Relaxed surfaces of Se6InSb3 (R3m)

Miller indices refer to the conventional cell with roughly a = 4.0 Å, c = 56.3 Å. A slab's termination, or an adsorbate's site, needn't be the most stable one. Unless it was free, the lattice is the bulk crystal's, which may come from another functional.

A (0001) slab (1 In, 3 Sb and 6 Se atoms), relaxed in r2SCAN+rVV10 with the first 4 atoms held:
10
Lattice="4.0164 0 0 -2.0082 3.4783 0 0 0 30.6609" pbc="T T F"
Sb 0 0 12.495
Se 0 2.319 14.036
Se 2.008 1.159 16.964
In 0 0 18.281
Se 0 0 7.182
Sb 0 2.319 8.73
Se 2.008 1.159 10.61
Se 0 2.319 20.076
Sb 2.008 1.159 21.966
Se 0 0 23.492

A (11-20) slab (6 In, 18 Sb and 36 Se atoms), relaxed in r2SCAN+rVV10 with the first 20 atoms held:
60
Lattice="6.9566 0 0 2.3189 19.1537 0 0 0 24.3809" pbc="T T F"
Se 6.957 0.03 11.186
In 2.319 1.347 11.186
Se 4.638 3.133 11.186
Sb 6.957 5.028 11.186
Se 2.319 6.558 11.186
Se 4.638 9.39 11.186
Sb 6.957 10.947 11.186
Se 2.319 12.815 11.186
Sb 4.638 14.716 11.186
Se 6.957 16.257 11.186
Se 3.478 0.03 13.195
In 5.797 1.347 13.195
Se 1.159 3.133 13.195
Sb 3.478 5.028 13.195
Se 5.797 6.558 13.195
Se 1.159 9.39 13.195
Sb 3.478 10.947 13.195
Se 5.797 12.815 13.195
Sb 8.116 14.716 13.195
Se 3.478 16.257 13.195
Se 0.234 0.164 6.783
Se 4.441 9.526 7.066
Sb 6.617 10.895 7.093
Se 2.293 12.82 7.105
Sb 4.925 14.794 7.125
Se 7.109 16.141 7.113
Se 4.404 2.816 7.202
Sb 7.131 4.927 7.228
Se 2.263 6.339 7.161
In 2.347 1.276 7.575
Se 5.758 12.822 8.808
In 5.837 1.031 8.88
Se 5.752 6.389 8.946
Se 7.89 9.485 8.922
Sb 3.242 11.043 8.879
Sb 8.312 14.588 8.903
Sb 3.481 4.856 9.05
Se 3.62 16.167 8.973
Se 0.95 3.132 9.111
Se 5.837 18.933 9.361
Se 2.358 18.933 15.02
Se 4.428 3.132 15.27
Sb 6.96 4.856 15.331
Se 2.274 6.389 15.435
Se 7.098 16.167 15.408
In 2.358 1.031 15.501
Se 4.412 9.485 15.459
Sb 6.72 11.043 15.501
Sb 4.833 14.588 15.478
Se 2.28 12.822 15.572
In 5.826 1.276 16.806
Se 0.926 2.816 17.179
Sb 3.653 4.927 17.153
Se 5.741 6.339 17.22
Se 7.919 9.526 17.315
Sb 3.138 10.895 17.288
Se 5.771 12.82 17.276
Sb 8.403 14.794 17.256
Se 3.631 16.141 17.268
Se 3.712 0.164 17.598

A (0001) slab (1 In, 3 Sb and 6 Se atoms), relaxed in r2SCAN+rVV10 with the first 4 atoms held:
10
Lattice="4.0164 0 0 -2.0082 3.4783 0 0 0 30.5664" pbc="T T F"
Sb 0 0 12.168
Se 0 2.319 13.697
Se 2.008 1.159 16.53
Sb 0 0 18.086
Se 0 0 7.177
In 0 2.319 8.48
Se 2.008 1.159 10.288
Se 0 2.319 19.961
Sb 2.008 1.159 21.848
Se 0 0 23.389

A (10-17) slab (4 In, 12 Sb and 24 Se atoms), relaxed in r2SCAN+rVV10 with the first 15 atoms held:
40
Lattice="4.0164 0 0 -2.0082 20.8022 0 0 0 27.225" pbc="T T F"
Se 2.008 5.147 11.297
Sb 0 7.344 11.625
Se 2.008 9.204 12.096
Se 0 12.265 12.058
Sb 2.008 14.15 12.519
Se 0 16.323 12.857
Sb 2.008 18.525 13.183
Se 0 2.742 13.575
Se 0 20.397 13.65
In 2.008 4.407 14.129
Se 0 6.504 14.5
Sb 2.008 8.701 14.828
Se 0 10.562 15.299
Se 2.008 13.622 15.261
Sb 0 15.507 15.722
Se 0 0.115 6.796
In 2.008 0.988 8.059
Se 0 3.666 8.404
Sb 2.008 5.702 8.66
Se 0 7.694 9.029
Se 2.008 10.76 8.986
Sb 0 12.439 9.364
Se 2.008 14.897 9.741
Sb 0 16.804 10.17
Se 2.008 1.095 10.641
Se 2.008 18.841 10.636
In 0 2.829 10.912
Se 2.008 17.714 16.291
Sb 0 19.971 16.599
Se 2.008 4.13 16.801
Se 0 1.065 16.982
In 0 5.96 17.13
Se 2.008 7.694 17.785
Sb 0 10.259 17.998
Se 0 15.133 18.307
Se 2.008 11.933 18.391
Sb 2.008 17.139 18.863
Se 0 19.126 19.272
Sb 0 0.888 19.664
Se 2.008 2.552 20.058

A (1 0 -1 10) slab (4 In, 12 Sb and 24 Se atoms), relaxed in r2SCAN+rVV10 with the first 20 atoms held:
40
Lattice="4.0164 0 0 0 22.3895 0 0 0 23.854" pbc="T T F"
Se 2.008 1.827 10.146
Se 0 12.836 10.258
Sb 2.008 14.768 10.444
In 0 3.554 10.455
Se 2.008 5.682 10.522
Sb 0 7.904 10.533
Se 0 16.967 10.468
Sb 2.008 19.193 10.476
Se 2.008 9.813 10.733
Se 0 21.112 10.67
Se 0 3.628 13.121
Se 2.008 14.638 13.233
In 2.008 5.355 13.431
Sb 0 16.569 13.419
Se 2.008 18.768 13.444
Se 0 7.484 13.498
Sb 2.008 9.705 13.509
Sb 0 20.994 13.451
Se 2.008 0.524 13.645
Se 0 11.614 13.708
Se 0 0.341 6.489
Se 2.008 10.963 7.414
In 2.008 1.398 7.602
Sb 0 12.676 7.563
Se 2.008 15.177 7.58
Se 0 3.986 7.745
Sb 0 17.131 7.746
Sb 2.008 5.969 7.772
Se 0 7.999 7.936
Se 2.008 19.229 7.909
Se 0 16.546 15.997
Se 2.008 5.478 16.142
In 0 7.329 16.177
Sb 2.008 18.644 16.161
Sb 2.008 0.723 16.337
Se 0 20.589 16.312
Sb 0 11.715 16.425
Se 0 2.43 16.484
Se 2.008 9.155 16.558
Se 2.008 13.43 16.558
